Relaxed structures from a DFT study of these cases:
- iodoethane adsorbed on amorphous Al2O3 with 7.2 OH per nm²
- the reaction O-H* + EtI → O-C2H5* + HI (EtI = iodoethane) on amorphous Al2O3 with 7.2 OH per nm²
- the reaction EtI → I* + C2H5* (EtI = iodoethane) on amorphous Al2O3 with 7.2 OH per nm²

They can include metastable forms and reference structures, such as a clean host or a free molecule. Learned potentials proposed many of the starting structures, and made any amorphous part.

A slab (Al36C2H19IO61), relaxed in r2SCAN+rVV10 with the first 52 atoms held:
119
Lattice="10.3634 0 0 -0.0736 10.699 0 0 0 30" pbc="T T F"
H 0.559 4.656 6
H 9.607 0.713 6.198
H 5.632 10.403 6.731
O 0.467 5.129 6.828
O 9.748 10.666 6.761
H 9.216 6.821 7.071
O 5.081 10.394 7.52
H 5.85 3.325 7.611
H 1.074 0.032 7.696
O 8.667 6.339 7.703
O 9.895 2.857 7.856
O 7.309 9.059 7.923
O 7.394 1.112 8.008
O 5.21 2.731 8.013
O 2.407 3.369 8.13
Al 9.449 4.684 8.081
Al 1.776 5.05 8.104
O 2.843 6.349 8.106
Al 8.641 10.293 8.097
O 1.708 0.529 8.281
Al 1.059 2.227 8.485
Al 5.694 1.061 8.626
O 7.882 4.029 8.639
O 9.609 8.793 8.656
Al 8.473 2.212 8.85
Al 5.698 9.097 8.78
Al 8.071 7.672 8.858
O 3.776 9.044 9.201
Al 3.864 3.176 9.336
O 0.419 4.942 9.326
O 9.387 0.712 9.424
Al 3.141 7.388 9.432
O 4.031 1.361 9.509
O 6.329 7.542 9.528
Al 2.936 10.63 9.5
O 5.972 10.427 9.972
Al 6.879 4.149 10.114
O 0.801 2.328 10.245
O 5.134 4.168 10.174
Al 10.305 8.272 10.16
O 1.593 7.613 10.329
O 9.011 7.104 10.36
O 7.605 2.534 10.503
O 2.728 4.054 10.619
Al 0.226 0.58 10.739
O 4.096 6.629 10.674
Al 0.954 4.024 10.781
O 1.936 10.629 10.955
O 7.274 5.504 11.122
Al 5.875 6.843 11.183
O 9.971 9.604 11.252
Al 4.009 4.947 11.604
Al 5.862 10.123 11.641
Al 8.898 5.925 11.696
O 10.073 4.55 11.958
Al 7.991 1.818 12.1
Al 1.996 7.283 12.081
O 9.711 1.319 12.183
O 6.372 8.456 12.194
O 4.359 10.528 12.502
O 6.836 0.573 12.579
O 2.479 5.655 12.566
O 5.238 5.974 12.617
O 0.276 7.42 12.649
Al 2.521 10.4 12.695
O 4.488 3.602 12.812
Al 10.088 9.126 12.902
O 2.716 8.543 13.084
O 7.617 3.124 13.202
O 2.27 1.436 13.301
O 8.63 5.913 13.503
O 0.849 10.244 13.547
Al 0.289 1.203 13.724
Al 3.489 2.536 13.778
Al 6.005 3.311 13.824
Al 9.714 4.353 13.822
Al 7.092 8.508 13.867
Al 5.338 0.206 14.042
O 8.834 8.55 13.962
Al 2.274 5.408 14.299
Al 5.149 6.151 14.319
O 0.17 2.864 14.381
Al 9.957 7.047 14.424
O 5.027 1.888 14.479
O 0.569 5.515 14.552
O 2.579 3.715 14.796
O 6.528 7.133 14.791
O 6.638 9.971 14.769
O 9.215 0.851 14.852
H 1.639 3.339 14.867
O 6.041 4.714 14.925
O 3.515 6.561 14.87
O 3.914 9.938 14.935
Al 2.832 8.348 14.977
Al 7.64 5.628 15.067
O 0.97 8.031 15.154
O 8.688 4.207 15.4
Al 9.146 2.51 15.671
Al 7.883 0.121 15.809
H 4.005 10.136 15.889
O 8.885 6.725 15.957
O 7.435 1.847 16.112
H 0.879 8.258 16.09
H 9.394 6.157 16.546
O 2.759 8.466 16.74
H 6.824 2.055 16.828
O 10.042 2.033 17.127
O 9.067 10.291 17.084
H 9.65 0.464 17.243
H 3.504 8.703 17.298
H 10.187 2.574 17.902
I 5.672 10.402 17.929
H 8.712 8.491 17.971
H 0.84 9.016 18.145
C 9.075 9.467 18.291
C 0.11 9.419 18.85
H 8.358 9.888 18.996
H 0.446 10.417 19.143
H 0.116 8.795 19.745

A slab (Al36C2H19IO61), relaxed in r2SCAN+rVV10 with the first 52 atoms held:
119
Lattice="10.3634 0 0 -0.0736 10.699 0 0 0 30" pbc="T T F"
H 0.559 4.656 6
H 9.607 0.713 6.198
H 5.632 10.403 6.731
O 0.467 5.129 6.828
O 9.748 10.666 6.761
H 9.216 6.821 7.071
O 5.081 10.394 7.52
H 5.85 3.325 7.611
H 1.074 0.032 7.696
O 8.667 6.339 7.703
O 9.895 2.857 7.856
O 7.309 9.059 7.923
O 7.394 1.112 8.008
O 5.21 2.731 8.013
O 2.407 3.369 8.13
Al 9.449 4.684 8.081
Al 1.776 5.05 8.104
O 2.843 6.349 8.106
Al 8.641 10.293 8.097
O 1.708 0.529 8.281
Al 1.059 2.227 8.485
Al 5.694 1.061 8.626
O 7.882 4.029 8.639
O 9.609 8.793 8.656
Al 8.473 2.212 8.85
Al 5.698 9.097 8.78
Al 8.071 7.672 8.858
O 3.776 9.044 9.201
Al 3.864 3.176 9.336
O 0.419 4.942 9.326
O 9.387 0.712 9.424
Al 3.141 7.388 9.432
O 4.031 1.361 9.509
O 6.329 7.542 9.528
Al 2.936 10.63 9.5
O 5.972 10.427 9.972
Al 6.879 4.149 10.114
O 0.801 2.328 10.245
O 5.134 4.168 10.174
Al 10.305 8.272 10.16
O 1.593 7.613 10.329
O 9.011 7.104 10.36
O 7.605 2.534 10.503
O 2.728 4.054 10.619
Al 0.226 0.58 10.739
O 4.096 6.629 10.674
Al 0.954 4.024 10.782
O 1.936 10.629 10.955
O 7.274 5.504 11.122
Al 5.875 6.843 11.183
O 9.971 9.604 11.252
Al 4.009 4.947 11.604
Al 5.887 10.125 11.645
Al 8.893 5.934 11.7
O 10.05 4.544 11.949
Al 8.018 1.817 12.086
Al 1.985 7.265 12.083
O 9.744 1.321 12.217
O 6.369 8.448 12.19
O 4.387 10.528 12.51
O 6.891 0.558 12.573
O 2.476 5.648 12.57
O 5.235 5.968 12.619
O 0.261 7.415 12.659
Al 2.55 10.385 12.689
O 4.527 3.56 12.756
Al 10.088 9.117 12.895
O 2.728 8.529 13.067
O 7.646 3.122 13.188
O 2.309 1.414 13.334
O 8.604 5.919 13.511
O 0.876 10.213 13.532
Al 0.397 1.191 13.72
Al 3.493 2.589 13.808
Al 6.017 3.325 13.783
Al 9.656 4.35 13.804
Al 7.059 8.5 13.87
O 8.808 8.605 13.953
Al 5.334 0.224 14.059
O 0.293 2.908 14.324
Al 2.261 5.358 14.314
Al 5.124 6.136 14.322
O 5.062 1.908 14.496
O 0.537 5.497 14.53
Al 9.952 7.029 14.455
H 1.223 3.245 14.647
O 2.631 3.739 14.778
O 6.483 7.141 14.809
O 6.618 9.985 14.778
O 6.042 4.709 14.918
O 3.494 6.569 14.88
Al 2.82 8.326 14.944
O 3.883 9.959 14.921
O 9.428 0.904 14.963
Al 7.637 5.625 15.097
O 0.968 8.025 15.172
O 8.652 4.136 15.354
Al 8.03 10.655 15.661
Al 9.155 2.506 15.866
O 8.848 6.739 15.943
H 3.843 10.11 15.882
H 0.925 8.128 16.135
O 7.59 1.572 16.324
H 8.559 7.59 16.335
H 2.947 1.689 16.545
O 2.801 8.552 16.719
O 8.424 9.41 16.805
H 6.864 1.755 16.931
O 10.19 2.499 17.247
H 3.524 8.293 17.288
H 4.056 3.78 17.368
H 2.306 3.894 17.531
H 9.02 9.623 17.525
C 3.013 1.907 17.608
H 10.284 3.312 17.742
C 3.194 3.371 17.896
H 2.173 1.454 18.124
I 4.743 0.75 18.279
H 3.304 3.561 18.964
